Relaxed structures from a DFT study of these cases:
- Mo(CO)6 adsorbed on a full inhibitor layer of butanoic acid (bound by nPrCOOH + OH* → C4H7O2* + H2O; 3.4 per nm²) on amorphous SiO2 with 4.1 OH per nm²
- the reaction [C4H7O2]* + Mo(CO)6 → [C4H7O2]Mo(CO)5* + CO at a full inhibitor layer of butanoic acid (bound by nPrCOOH + OH* → C4H7O2* + H2O; 3.4 per nm²) on amorphous SiO2 with 4.1 OH per nm²
- the reaction Mo(CO)6 → Mo(CO)5* + CO at a full inhibitor layer of butanoic acid (bound by nPrCOOH + OH* → C4H7O2* + H2O; 3.4 per nm²) on amorphous SiO2 with 4.1 OH per nm²
- Mo(CO)6 adsorbed on a full inhibitor layer of butanoic acid (bound by nPrCOOH + OH* → C4H7O2* + H2O; 3.4 per nm²), less one molecule per cell, on amorphous SiO2 with 4.1 OH per nm²
- the reaction [C4H7O2]* + Mo(CO)6 → [C4H7O2]Mo(CO)5* + CO at a full inhibitor layer of butanoic acid (bound by nPrCOOH + OH* → C4H7O2* + H2O; 3.4 per nm²), less one molecule per cell, on amorphous SiO2 with 4.1 OH per nm²
- the reaction Mo(CO)6 → Mo(CO)5* + CO at a full inhibitor layer of butanoic acid (bound by nPrCOOH + OH* → C4H7O2* + H2O; 3.4 per nm²), less one molecule per cell, on amorphous SiO2 with 4.1 OH per nm²

They can include metastable forms and reference structures, such as a clean host or a free molecule. Learned potentials proposed many of the starting structures, and made any amorphous part.

A slab (C16H36O64Si29), relaxed in r2SCAN+rVV10 with the first 34 atoms held:
145
Lattice="12.0481 0 0 -0.1842 12.0409 0 0 0 30" pbc="T T F"
H 6.495 8.504 6
H 1.397 2.37 6.221
H 5.891 4.253 6.189
H 11.44 11.547 6.235
O 0.269 11.591 6.618
O 0.771 2.226 6.933
O 8.161 3.645 7.092
H 10.633 4.226 7.212
Si 6.606 3.958 7.436
Si 6.571 8.685 7.449
Si 0.771 0.764 7.654
O 7.192 10.182 7.744
H 2.94 4.14 7.884
Si 9.444 3.98 8.027
O 5.941 2.668 8.148
O 7.549 7.546 8.092
O 5.076 8.57 8.086
O 2.237 0.405 8.21
O 6.488 5.182 8.481
O 9.145 0.083 8.704
O 11.695 0.874 8.784
O 9.067 5.368 8.81
O 3.884 10.753 8.875
O 9.703 2.679 8.951
Si 7.654 6.183 8.968
Si 7.948 10.878 9.001
Si 3.326 0.06 9.346
Si 10.2 1.178 9.301
Si 4.285 9.267 9.312
O 8.806 9.659 9.647
O 2.968 8.441 9.835
O 6.863 11.426 10.101
O 5.329 9.28 10.562
O 2.308 11.819 10.685
Si 3.011 4.298 9.326
O 3.035 5.895 9.442
O 4.47 1.16 9.658
Si 5.359 2.513 9.663
O 4.371 3.737 9.991
O 1.787 3.622 10.15
O 7.313 6.457 10.522
Si 2.867 7.016 10.559
O 6.527 2.618 10.787
O 10.335 1.108 10.907
Si 9.203 9.482 11.215
O 1.42 6.781 11.254
O 10.681 10.031 11.492
O 11.721 3.282 11.562
O 4.144 7.022 11.571
Si 1.291 3.323 11.665
O 9.016 7.966 11.734
Si 7.106 11.48 11.714
O 9.013 3.184 11.768
Si 10.428 2.382 11.917
Si 4.975 8.393 11.911
Si 7.577 2.447 12.011
Si 7.671 7.086 11.958
Si 2.003 0.294 12.132
O 7.917 0.867 12.086
O 8.179 10.358 12.088
O 1.96 1.929 12.194
O 0.319 11.833 12.39
O 6.407 7.955 12.525
O 1.698 4.58 12.644
Si 1.182 6.128 12.719
O 5.872 11.242 12.738
Si 11.385 10.637 12.818
O 3.973 9.238 12.851
O 7.984 5.946 13.055
O 2.76 11.621 13.249
O 11.7 6.141 13.286
O 10.676 1.869 13.421
O 0.184 9.372 13.368
O 7.042 2.828 13.486
O 1.913 7.204 13.706
O 10.281 11.307 13.824
Si 3.36 10.274 13.934
Si 1.123 8.502 14.354
Si 5.914 11.332 14.383
Si 10.185 0.743 14.458
Si 8.453 5.885 14.593
O 6.132 0.813 14.833
H 1.65 1.631 14.804
Si 11.293 6.519 14.817
O 8.681 1.105 14.895
Si 7.278 1.959 14.867
O 9.728 6.859 14.882
O 2.284 9.49 14.861
O 7.213 10.446 14.889
O 4.548 10.684 14.933
O 8.869 4.383 14.954
H 3.291 2.144 15.188
O 0.094 7.787 15.395
O 7.313 6.628 15.538
C 2.283 2.043 15.593
O 11.71 5.217 15.721
O 11.092 0.942 15.826
H 1.904 3.046 15.81
H 9.278 4.253 15.837
O 5.67 5.128 15.837
H 5.283 8.211 15.758
C 6.078 6.263 15.928
H 9.583 10.12 15.916
H 8.674 8.656 16.042
O 0.064 11.087 16.012
H 6.618 3.652 16.106
O 7.077 2.799 16.211
H 3.294 6.792 16.157
C 7.504 10.38 16.226
C 0.034 0.184 16.352
C 5.315 7.413 16.51
C 8.779 9.647 16.491
H 2.72 0.184 16.597
C 2.272 1.154 16.828
C 11.41 4.88 17
C 3.923 7.063 17.011
O 6.772 10.857 17.054
H 3.29 9.133 17.19
O 10.319 4.456 17.298
H 5.934 7.827 17.316
C 0.855 0.919 17.374
H 1.358 4.497 17.52
H 2.882 1.598 17.62
H 0.37 1.864 17.627
H 3.983 6.17 17.64
H 11.227 9.08 17.65
H 0.823 6.116 17.836
H 10.19 7.664 17.836
C 3.31 8.222 17.789
C 0.515 5.066 17.931
C 9.131 9.548 17.967
H 2.284 8.002 18.091
C 10.366 8.685 18.192
H 0.904 0.294 18.269
H 9.289 10.553 18.37
H 8.276 9.14 18.514
H 3.888 8.431 18.692
H 10.62 8.628 19.252
H 11.969 3.65 19.43
C 0.238 4.695 19.377
H 11.443 5.286 19.743
H 2.311 4.322 19.898
C 1.468 4.925 20.244
H 1.779 5.972 20.214
H 1.276 4.663 21.285

A slab (C22H36MoO70Si29), relaxed in r2SCAN+rVV10 with the first 34 atoms held:
158
Lattice="12.0481 0 0 -0.1842 12.0409 0 0 0 30" pbc="T T F"
H 6.495 8.504 6
H 1.397 2.37 6.221
H 5.891 4.253 6.189
H 11.44 11.547 6.236
O 0.269 11.591 6.618
O 0.771 2.226 6.933
O 8.161 3.645 7.092
H 10.633 4.226 7.212
Si 6.606 3.958 7.436
Si 6.571 8.685 7.449
Si 0.771 0.764 7.654
O 7.192 10.182 7.744
H 2.94 4.14 7.884
Si 9.444 3.98 8.027
O 5.941 2.668 8.148
O 7.549 7.546 8.092
O 5.076 8.57 8.086
O 2.237 0.405 8.21
O 6.488 5.182 8.481
O 9.145 0.083 8.704
O 11.695 0.874 8.784
O 9.067 5.368 8.81
O 3.884 10.753 8.875
O 9.703 2.679 8.951
Si 7.654 6.183 8.968
Si 7.948 10.878 9.001
Si 3.326 0.06 9.346
Si 10.2 1.178 9.301
Si 4.285 9.267 9.312
O 8.806 9.659 9.647
O 2.968 8.441 9.835
O 6.863 11.426 10.101
O 5.329 9.28 10.562
O 2.308 11.819 10.685
Si 3.013 4.299 9.326
O 3.038 5.897 9.44
O 4.469 1.16 9.656
Si 5.355 2.512 9.656
O 4.374 3.739 9.991
O 1.792 3.619 10.148
O 7.322 6.455 10.525
Si 2.865 7.016 10.559
O 6.537 2.611 10.762
O 10.341 1.115 10.908
O 1.416 6.772 11.249
Si 9.209 9.486 11.215
O 10.679 10.054 11.498
O 11.731 3.292 11.563
O 4.143 7.023 11.571
Si 1.303 3.326 11.668
O 9.026 7.969 11.733
Si 7.108 11.478 11.712
O 9.015 3.19 11.752
Si 10.436 2.395 11.912
Si 4.979 8.39 11.912
Si 7.584 2.446 11.981
Si 7.684 7.086 11.961
Si 2.013 0.294 12.139
O 7.92 0.867 12.09
O 8.177 10.354 12.086
O 1.966 1.929 12.195
O 0.331 11.831 12.418
O 6.412 7.948 12.523
O 1.725 4.584 12.639
Si 1.196 6.13 12.723
O 5.875 11.238 12.735
Si 11.368 10.655 12.837
O 3.983 9.237 12.856
O 8.01 5.948 13.056
O 2.789 11.63 13.246
O 11.729 6.105 13.324
O 10.666 1.9 13.423
O 7.015 2.834 13.444
O 0.133 9.377 13.405
O 1.914 7.239 13.681
O 10.25 11.348 13.815
Si 3.371 10.276 13.938
Si 1.112 8.514 14.36
Si 5.932 11.309 14.379
Si 10.183 0.78 14.471
Si 8.491 5.831 14.587
O 6.145 0.796 14.822
Si 7.252 1.967 14.812
O 2.269 9.516 14.85
O 8.682 1.186 14.928
H 1.627 1.724 14.877
O 8.865 4.308 14.906
Si 11.34 6.477 14.864
O 9.767 6.779 14.925
O 7.238 10.425 14.866
O 4.568 10.668 14.939
H 3.257 2.224 15.322
O 0.12 7.767 15.413
O 7.358 6.562 15.553
C 2.243 2.087 15.704
H 9.382 4.14 15.735
O 5.625 5.15 15.669
O 11.1 0.96 15.823
H 6.474 3.771 15.843
O 11.77 5.191 15.779
H 3.384 7.077 15.846
C 6.098 6.252 15.873
H 5.547 8.286 15.93
H 9.645 9.96 15.856
H 1.857 3.071 15.985
H 8.599 8.589 16.033
O -0.019 11.051 16.029
O 6.874 2.895 16.088
C 7.613 10.426 16.188
C 12.042 0.152 16.379
C 5.385 7.386 16.534
C 8.808 9.576 16.452
H 2.684 0.17 16.603
C 3.908 7.149 16.803
C 2.226 1.124 16.882
C 11.38 4.722 16.99
O 6.991 11.053 17.006
O 10.348 4.101 17.106
H 3.496 9.243 17.227
H 3.782 6.182 17.293
C 0.812 0.852 17.422
H 5.933 7.576 17.468
H 11.218 8.839 17.628
H 2.823 1.527 17.702
H 0.321 1.779 17.718
C 3.318 8.259 17.664
H 1.264 4.61 17.808
H 10.058 7.513 17.822
H 2.239 8.139 17.778
C 9.168 9.484 17.928
C 0.288 5.021 18.093
H 0.436 6.109 18.089
C 10.323 8.519 18.165
H 0.876 0.195 18.291
H 9.422 10.478 18.303
Mo 6.732 2.733 18.394
C 4.911 3.61 18.441
C 5.681 0.965 18.47
C 8.539 1.74 18.459
O 3.852 4.054 18.549
C 7.61 4.565 18.51
H 8.287 9.164 18.492
O 9.53 1.18 18.575
O 8.037 5.625 18.647
O 5.012 0.058 18.665
H 3.763 8.253 18.662
H 10.562 8.45 19.228
H 11.812 3.434 19.44
C 11.889 4.524 19.459
H 10.882 4.897 19.662
C 6.711 2.711 20.349
H 1.819 4.618 20.347
C 2.489 1.724 20.508
C 0.805 4.97 20.549
H 0.843 6.06 20.615
O 3.435 1.911 21.089
O 6.72 2.704 21.502
H 0.501 4.587 21.523

A slab (C21H36MoO69Si29), relaxed in r2SCAN+rVV10 with the first 34 atoms held:
156
Lattice="12.0481 0 0 -0.1842 12.0409 0 0 0 30" pbc="T T F"
H 6.495 8.504 6
H 1.397 2.37 6.221
H 5.891 4.253 6.189
H 11.44 11.547 6.236
O 0.269 11.591 6.618
O 0.771 2.226 6.933
O 8.161 3.645 7.092
H 10.633 4.226 7.212
Si 6.606 3.958 7.436
Si 6.571 8.685 7.449
Si 0.771 0.764 7.654
O 7.192 10.182 7.744
H 2.94 4.14 7.884
Si 9.444 3.98 8.027
O 5.941 2.668 8.148
O 7.549 7.546 8.092
O 5.076 8.57 8.086
O 2.237 0.405 8.21
O 6.488 5.182 8.481
O 9.145 0.083 8.704
O 11.695 0.874 8.784
O 9.067 5.368 8.81
O 3.884 10.753 8.875
O 9.703 2.679 8.951
Si 7.654 6.183 8.968
Si 7.948 10.878 9.001
Si 3.326 0.06 9.346
Si 10.2 1.178 9.301
Si 4.285 9.267 9.312
O 8.806 9.659 9.647
O 2.968 8.441 9.835
O 6.863 11.426 10.101
O 5.329 9.28 10.562
O 2.308 11.819 10.685
Si 3.012 4.297 9.327
O 3.029 5.894 9.444
O 4.468 1.162 9.657
Si 5.355 2.513 9.656
O 4.376 3.742 9.99
O 1.797 3.606 10.15
O 7.322 6.456 10.525
Si 2.862 7.016 10.561
O 6.54 2.611 10.759
O 10.342 1.116 10.908
Si 9.21 9.487 11.215
O 1.414 6.775 11.256
O 10.68 10.054 11.5
O 11.735 3.292 11.565
O 4.143 7.022 11.57
Si 1.307 3.322 11.671
O 9.028 7.97 11.731
Si 7.108 11.478 11.712
O 9.017 3.19 11.753
Si 10.438 2.396 11.911
Si 4.979 8.389 11.912
Si 7.584 2.446 11.979
Si 7.685 7.087 11.96
Si 2.014 0.291 12.141
O 7.921 0.867 12.087
O 8.178 10.354 12.086
O 1.966 1.926 12.209
O 0.333 11.827 12.418
O 6.413 7.948 12.522
O 1.732 4.582 12.637
Si 1.2 6.126 12.73
O 5.876 11.238 12.735
Si 11.37 10.653 12.839
O 3.986 9.235 12.859
O 8.013 5.951 13.054
O 2.792 11.625 13.244
O 11.737 6.089 13.342
O 10.67 1.898 13.421
O 7.01 2.833 13.44
O 0.134 9.373 13.406
O 1.918 7.236 13.686
O 10.252 11.346 13.82
Si 3.373 10.274 13.941
Si 1.115 8.512 14.362
Si 5.933 11.308 14.378
Si 10.182 0.781 14.467
Si 8.495 5.823 14.584
O 6.144 0.796 14.822
Si 7.25 1.967 14.808
O 8.679 1.184 14.917
O 8.87 4.298 14.889
Si 11.345 6.471 14.879
O 9.772 6.767 14.933
O 2.271 9.514 14.852
O 7.24 10.422 14.864
O 4.571 10.667 14.942
H 2.022 1.472 15.126
O 0.122 7.769 15.416
O 7.364 6.547 15.558
H 9.378 4.139 15.727
O 5.62 5.146 15.657
O 11.081 0.971 15.83
H 3.575 1.895 15.84
H 6.47 3.769 15.837
O 11.789 5.203 15.815
H 3.415 7.12 15.811
H 9.654 9.933 15.832
C 6.102 6.241 15.876
C 2.501 1.851 16.034
H 5.6 8.287 15.999
H 8.59 8.581 16.041
O 0.039 11.106 16.001
O 6.876 2.896 16.084
H 2.147 2.874 16.19
C 7.633 10.436 16.18
C 12.029 0.179 16.395
C 8.818 9.57 16.443
C 5.401 7.368 16.562
C 3.912 7.159 16.785
C 11.369 4.71 17.005
O 7.035 11.085 16.997
O 10.311 4.128 17.098
H 2.415 12.001 17.073
C 2.197 0.964 17.234
H 3.544 9.254 17.236
H 3.749 6.186 17.251
C 0.696 0.853 17.529
H 5.929 7.504 17.516
C 3.325 8.268 17.65
H 11.23 8.823 17.618
H 0.251 1.831 17.711
H 2.239 8.177 17.727
H 1.222 4.426 17.847
H 10.057 7.514 17.833
C 9.189 9.496 17.916
H 2.688 1.358 18.126
C 0.281 4.917 18.125
H 0.526 5.987 18.142
C 10.334 8.521 18.162
H 9.457 10.494 18.274
H 0.539 0.235 18.418
Mo 6.731 2.737 18.392
C 4.897 3.597 18.427
C 5.712 0.949 18.47
C 8.544 1.763 18.467
O 3.835 4.031 18.532
C 7.593 4.574 18.524
H 8.309 9.196 18.491
O 9.537 1.204 18.588
O 5.073 0.023 18.672
O 8.017 5.633 18.676
H 3.739 8.232 18.66
H 10.576 8.463 19.225
H 11.564 3.374 19.403
C 11.815 4.436 19.472
H 10.879 4.952 19.7
C 6.684 2.707 20.343
H 1.721 4.14 20.368
C 0.789 4.67 20.575
H 1.029 5.731 20.671
O 6.656 2.699 21.497
H 0.411 4.326 21.537

A slab (C22H36MoO70Si29), relaxed in r2SCAN+rVV10 with the first 34 atoms held:
158
Lattice="12.0481 0 0 -0.1842 12.0409 0 0 0 30" pbc="T T F"
H 6.495 8.504 6
H 1.397 2.37 6.221
H 5.891 4.253 6.189
H 11.44 11.547 6.236
O 0.269 11.591 6.618
O 0.771 2.226 6.933
O 8.161 3.645 7.092
H 10.633 4.226 7.212
Si 6.606 3.958 7.436
Si 6.571 8.685 7.449
Si 0.771 0.764 7.654
O 7.192 10.182 7.744
H 2.94 4.14 7.884
Si 9.444 3.98 8.027
O 5.941 2.668 8.148
O 7.549 7.546 8.092
O 5.076 8.57 8.086
O 2.237 0.405 8.21
O 6.488 5.182 8.481
O 9.145 0.083 8.704
O 11.695 0.874 8.784
O 9.067 5.368 8.81
O 3.884 10.753 8.875
O 9.703 2.679 8.951
Si 7.654 6.183 8.968
Si 7.948 10.878 9.001
Si 3.326 0.06 9.346
Si 10.2 1.178 9.301
Si 4.285 9.267 9.312
O 8.806 9.659 9.647
O 2.968 8.441 9.835
O 6.863 11.426 10.101
O 5.329 9.28 10.562
O 2.308 11.819 10.685
Si 3.012 4.299 9.329
O 3.016 5.895 9.468
O 4.468 1.163 9.658
Si 5.358 2.514 9.661
O 4.377 3.744 9.987
O 1.796 3.605 10.149
O 7.308 6.469 10.512
Si 2.856 7.025 10.578
O 6.529 2.617 10.782
O 10.346 1.106 10.901
Si 9.188 9.489 11.22
O 1.413 6.793 11.29
O 10.662 10.045 11.507
O 11.73 3.292 11.554
O 4.134 7.038 11.59
O 9.026 3.191 11.736
Si 1.3 3.319 11.666
O 9.024 7.972 11.731
Si 7.105 11.499 11.713
Si 10.438 2.387 11.9
Si 4.993 8.392 11.924
Si 7.596 2.451 11.99
Si 7.693 7.071 11.95
Si 1.998 0.296 12.13
O 7.95 0.875 12.061
O 8.153 10.354 12.098
O 1.966 1.929 12.205
O 0.308 11.843 12.358
O 6.426 7.93 12.524
O 1.716 4.575 12.643
O 5.864 11.33 12.748
Si 1.188 6.115 12.75
Si 11.402 10.638 12.812
O 4.026 9.25 12.897
O 8.074 5.893 12.972
O 2.736 11.604 13.247
O 0.236 9.387 13.341
O 10.693 1.848 13.385
O 11.723 6.097 13.362
O 7.061 2.822 13.469
O 1.925 7.192 13.736
O 10.359 11.278 13.901
Si 3.363 10.282 13.956
Si 1.131 8.492 14.351
Si 5.887 11.415 14.389
Si 10.242 0.748 14.463
Si 8.536 5.64 14.491
O 9.098 4.146 14.659
O 6.167 0.877 14.893
O 8.722 1.082 14.87
Si 7.353 1.989 14.86
Si 11.308 6.487 14.896
O 2.277 9.496 14.883
O 7.145 10.445 14.878
O 9.713 6.677 14.957
O 4.522 10.779 14.952
H 1.38 1.988 15.129
O 7.174 6.05 15.342
H 3.116 1.744 15.369
H 4.614 6.121 15.362
O 0.045 7.836 15.372
H 9.669 3.973 15.458
O 11.28 1.048 15.707
C 2.155 1.838 15.88
O 11.837 5.295 15.886
H 8.157 8.358 15.897
H 9.366 9.603 15.949
H 1.689 11.747 16.127
O 7.121 2.832 16.199
C 7.412 10.282 16.187
C 4.517 5.884 16.425
H 2.36 6.049 16.444
C 8.455 9.254 16.448
H 2.208 2.739 16.498
H 4.515 4.794 16.51
H 7.753 3.463 16.562
C 1.892 0.611 16.744
C 7.025 5.88 16.675
C 11.423 0.298 16.822
O 10.47 3.804 16.834
C 11.384 4.588 16.948
H 3.195 7.548 16.867
C 3.221 6.461 16.974
H 5.766 7.529 17.047
O 6.803 10.934 17.014
O 10.452 11.467 17.105
C 5.734 6.439 17.178
O 7.869 5.318 17.337
H 2.726 0.478 17.435
C 0.607 0.661 17.592
H 9.703 7.058 17.676
H 10.802 8.457 17.707
O 4.631 2.31 17.819
C 8.713 8.973 17.919
H 0.469 1.673 17.99
H 3.105 6.232 18.036
C 5.269 1.393 18.086
H 1.098 4.421 18.059
C 9.891 8.033 18.134
C 0.091 4.833 18.21
H 5.67 6.229 18.245
H 0.244 5.914 18.302
H 7.811 8.557 18.379
H 8.912 9.922 18.418
H 0.489 12.015 18.435
O 8.901 1.73 18.834
C 7.988 1.042 18.887
O 3.47 10.135 18.875
C 4.436 10.754 18.905
Mo 6.123 11.903 18.955
H 10.061 7.873 19.2
H 11.315 3.175 19.302
C 11.475 4.246 19.446
H 10.478 4.681 19.55
C 7.034 10.574 20.207
C 10.763 10.735 20.392
C 5.712 0.721 20.599
H 1.246 4.041 20.612
O 10.319 11.741 20.633
C 0.258 4.5 20.694
H 0.403 5.57 20.862
O 7.487 9.911 21.026
O 5.356 1.231 21.572
H 11.82 4.088 21.578

A slab (C21H36MoO69Si29), relaxed in r2SCAN+rVV10 with the first 34 atoms held:
156
Lattice="12.0481 0 0 -0.1842 12.0409 0 0 0 30" pbc="T T F"
H 6.495 8.504 6
H 1.397 2.37 6.221
H 5.891 4.253 6.189
H 11.44 11.547 6.236
O 0.269 11.591 6.618
O 0.771 2.226 6.933
O 8.161 3.645 7.092
H 10.633 4.226 7.212
Si 6.606 3.958 7.436
Si 6.571 8.685 7.449
Si 0.771 0.764 7.654
O 7.192 10.182 7.744
H 2.94 4.14 7.884
Si 9.444 3.98 8.027
O 5.941 2.668 8.148
O 7.549 7.546 8.092
O 5.076 8.57 8.086
O 2.237 0.405 8.21
O 6.488 5.182 8.481
O 9.145 0.083 8.704
O 11.695 0.874 8.784
O 9.067 5.368 8.81
O 3.884 10.753 8.875
O 9.703 2.679 8.951
Si 7.654 6.183 8.968
Si 7.948 10.878 9.001
Si 3.326 0.06 9.346
Si 10.2 1.178 9.301
Si 4.285 9.267 9.312
O 8.806 9.659 9.647
O 2.968 8.441 9.835
O 6.863 11.426 10.101
O 5.329 9.28 10.562
O 2.308 11.819 10.685
Si 3.01 4.298 9.331
O 3.008 5.894 9.473
O 4.468 1.164 9.659
Si 5.359 2.515 9.662
O 4.378 3.746 9.986
O 1.798 3.6 10.154
O 7.304 6.472 10.51
Si 2.855 7.026 10.583
O 6.528 2.62 10.786
O 10.347 1.104 10.9
Si 9.191 9.487 11.219
O 1.416 6.796 11.304
O 10.668 10.036 11.499
O 11.732 3.29 11.561
O 4.136 7.039 11.591
O 9.03 3.186 11.737
Si 1.301 3.317 11.672
O 9.024 7.97 11.729
Si 7.107 11.497 11.713
Si 10.442 2.382 11.904
Si 7.691 7.072 11.948
Si 4.993 8.394 11.926
Si 7.598 2.45 11.991
Si 2 0.293 12.13
O 7.949 0.874 12.058
O 8.16 10.356 12.097
O 1.966 1.926 12.213
O 0.312 11.834 12.355
O 6.426 7.934 12.524
O 1.72 4.572 12.649
Si 1.194 6.113 12.763
Si 11.413 10.623 12.804
O 5.868 11.327 12.751
O 4.027 9.249 12.903
O 8.068 5.892 12.966
O 2.739 11.6 13.244
O 0.249 9.371 13.327
O 10.701 1.829 13.384
O 11.73 6.095 13.376
O 7.072 2.815 13.475
O 1.934 7.184 13.753
O 10.373 11.257 13.897
Si 3.361 10.282 13.96
Si 1.136 8.488 14.355
Si 5.885 11.412 14.392
Si 10.254 0.725 14.458
Si 8.553 5.629 14.476
O 9.161 4.149 14.603
O 6.168 0.876 14.898
O 8.728 1.05 14.856
Si 7.371 1.966 14.854
Si 11.295 6.498 14.901
O 9.701 6.702 14.937
O 2.274 9.499 14.889
O 7.136 10.436 14.886
O 4.518 10.783 14.956
H 1.537 1.432 15.18
O 7.177 5.943 15.343
H 4.628 5.98 15.269
H 9.721 3.948 15.399
O 0.045 7.84 15.378
O 11.269 1.042 15.719
H 3.213 1.327 15.729
O 11.777 5.3 15.906
H 9.308 9.51 15.931
H 4.775 4.369 15.954
H 8.053 8.309 15.96
C 2.186 1.506 16.052
H 2.425 5.169 16.139
O 7.19 2.825 16.196
C 4.575 5.414 16.202
C 7.389 10.268 16.197
H 2.133 2.535 16.418
C 8.401 9.214 16.469
H 7.915 3.31 16.603
C 7.052 5.695 16.665
C 11.335 0.297 16.845
O 10.461 3.75 16.818
C 3.192 5.542 16.82
H 1.697 11.532 16.788
C 11.3 4.61 16.968
O 6.79 10.939 17.017
O 10.393 11.416 17.034
C 1.795 0.522 17.148
H 2.952 6.583 17.057
C 5.659 5.908 17.163
O 8 5.34 17.33
H 5.537 6.986 17.335
H 3.134 4.965 17.746
H 9.7 7.072 17.708
H 10.778 8.487 17.705
C 0.393 0.732 17.754
O 4.679 2.343 17.853
C 8.686 8.973 17.941
H 2.507 0.61 17.972
H 0.248 1.795 17.974
C 5.288 1.404 18.112
H 5.585 5.419 18.136
H 0.9 4.552 18.246
C 9.881 8.054 18.152
C 11.93 4.963 18.27
H 0.018 6.05 18.296
H 7.799 8.551 18.423
H 8.882 9.934 18.418
H 0.29 0.168 18.68
O 3.496 10.054 18.832
C 8.001 0.975 18.94
O 8.949 1.617 18.913
C 4.432 10.715 18.878
Mo 6.109 11.883 18.968
H 10.067 7.906 19.218
H 11.067 3.37 19.424
H 10.134 4.843 19.428
C 11.156 4.457 19.478
C 6.992 10.537 20.221
C 5.684 0.679 20.62
H 0.791 4.477 20.85
C 11.824 4.875 20.779
H 11.889 5.963 20.858
O 7.431 9.865 21.04
O 5.32 1.184 21.592
H 11.264 4.512 21.641

A slab (C22H36MoO70Si29), relaxed in r2SCAN+rVV10 with the first 34 atoms held:
158
Lattice="12.0481 0 0 -0.1842 12.0409 0 0 0 30" pbc="T T F"
H 6.495 8.504 6
H 1.397 2.37 6.221
H 5.891 4.253 6.189
H 11.44 11.547 6.236
O 0.269 11.591 6.618
O 0.771 2.226 6.933
O 8.161 3.645 7.092
H 10.633 4.226 7.212
Si 6.606 3.958 7.436
Si 6.571 8.685 7.449
Si 0.771 0.764 7.654
O 7.192 10.182 7.744
H 2.94 4.14 7.884
Si 9.444 3.98 8.027
O 5.941 2.668 8.148
O 7.549 7.546 8.092
O 5.076 8.57 8.086
O 2.237 0.405 8.21
O 6.488 5.182 8.481
O 9.145 0.083 8.704
O 11.695 0.874 8.784
O 9.067 5.368 8.81
O 3.884 10.753 8.875
O 9.703 2.679 8.951
Si 7.654 6.183 8.968
Si 7.948 10.878 9.001
Si 3.326 0.06 9.346
Si 10.2 1.178 9.301
Si 4.285 9.267 9.312
O 8.806 9.659 9.647
O 2.968 8.441 9.835
O 6.863 11.426 10.101
O 5.329 9.28 10.562
O 2.308 11.819 10.685
Si 3.006 4.296 9.329
O 3.002 5.89 9.474
O 4.469 1.163 9.656
Si 5.356 2.514 9.659
O 4.373 3.744 9.99
O 1.79 3.594 10.142
O 7.327 6.44 10.526
Si 2.847 7.027 10.578
O 6.528 2.618 10.781
O 10.336 1.103 10.903
Si 9.197 9.477 11.217
O 1.397 6.815 11.282
O 11.714 3.29 11.542
O 10.669 10.028 11.498
O 4.126 7.034 11.589
Si 1.281 3.316 11.656
O 9.029 7.959 11.732
Si 7.109 11.481 11.716
O 9.022 3.18 11.759
Si 10.438 2.376 11.91
Si 4.981 8.395 11.921
Si 7.592 2.436 11.986
Si 7.689 7.075 11.96
Si 1.988 0.292 12.129
O 7.946 0.864 12.056
O 8.159 10.338 12.095
O 1.947 1.931 12.209
O 0.295 11.834 12.303
O 6.418 7.937 12.498
O 1.673 4.589 12.623
Si 1.152 6.13 12.732
Si 11.405 10.639 12.804
O 5.893 11.305 12.778
O 4.005 9.255 12.873
O 8.029 5.935 13.049
O 2.753 11.61 13.225
O 11.678 6.138 13.331
O 0.231 9.381 13.328
O 10.725 1.835 13.396
O 7.041 2.804 13.463
O 1.898 7.175 13.743
H 4.109 5.561 13.834
H 3.601 3.073 13.923
Si 3.351 10.285 13.945
O 10.31 11.268 13.854
H 5.533 4.565 14.044
Si 1.128 8.504 14.347
Si 10.217 0.726 14.441
Si 5.89 11.376 14.418
C 4.612 4.888 14.532
Si 8.587 5.621 14.522
O 9.249 4.156 14.597
O 8.702 1.088 14.836
C 3.767 3.66 14.827
O 6.166 0.837 14.941
Si 7.324 1.97 14.853
Si 11.305 6.515 14.877
O 2.287 9.479 14.867
O 4.518 10.748 14.945
O 9.711 6.704 15.01
O 7.191 10.495 14.963
H 2.788 3.93 15.23
O 0.684 11.903 15.24
H 9.725 3.962 15.444
O 6.324 7.623 15.379
O 0.034 7.858 15.372
H 4.273 3.02 15.553
O 7.318 5.616 15.575
C 6.217 6.446 15.586
H 9.215 9.298 15.628
O 11.878 5.305 15.822
C 4.964 5.672 15.816
O 11.041 0.922 15.865
H 3.047 0.977 16.049
C 0.239 0.445 16.09
H 7.27 3.817 16.128
H 4.165 6.359 16.096
O 7.132 2.863 16.168
C 7.323 10.065 16.219
C 8.635 9.437 16.539
H 5.138 4.967 16.633
O 10.505 3.963 16.954
C 11.481 4.68 16.952
H 8.428 8.453 16.969
O 6.43 10.248 17.035
C 3.21 0.879 17.123
H 1.946 5.845 17.097
H 9.622 11.267 17.133
H 11.382 9.479 17.22
H 4.171 0.382 17.26
H 2.154 4.134 17.429
H 1.899 11.108 17.434
C 0.709 0.706 17.489
O 2.913 8.403 17.544
H 0.701 1.793 17.638
H 3.293 1.882 17.552
C 9.394 10.29 17.567
C 2.076 0.104 17.781
C 1.792 5.074 17.856
C 3.912 8.792 17.955
C 10.668 9.603 18.036
C 0.295 4.953 18.144
H 11.979 0.325 18.158
H 10.444 8.609 18.434
H 8.737 10.48 18.416
O 6.794 6.385 18.515
H -0.065 5.906 18.557
C 6.393 7.461 18.598
H 11.152 10.169 18.833
H 2.222 0.079 18.863
H 0.078 4.19 18.893
H 3.645 5.515 18.888
Mo 5.631 9.306 18.951
C 2.582 5.415 19.111
H 2.246 6.36 19.543
C 4.87 11.112 19.577
H 2.475 4.641 19.873
O 4.635 0.021 20.058
C 7.23 9.636 20.17
C 4.765 8.508 20.509
O 8.068 9.75 20.946
O 4.234 8.021 21.411
O 10.771 5.161 23.106
C 10.636 5.352 24.207
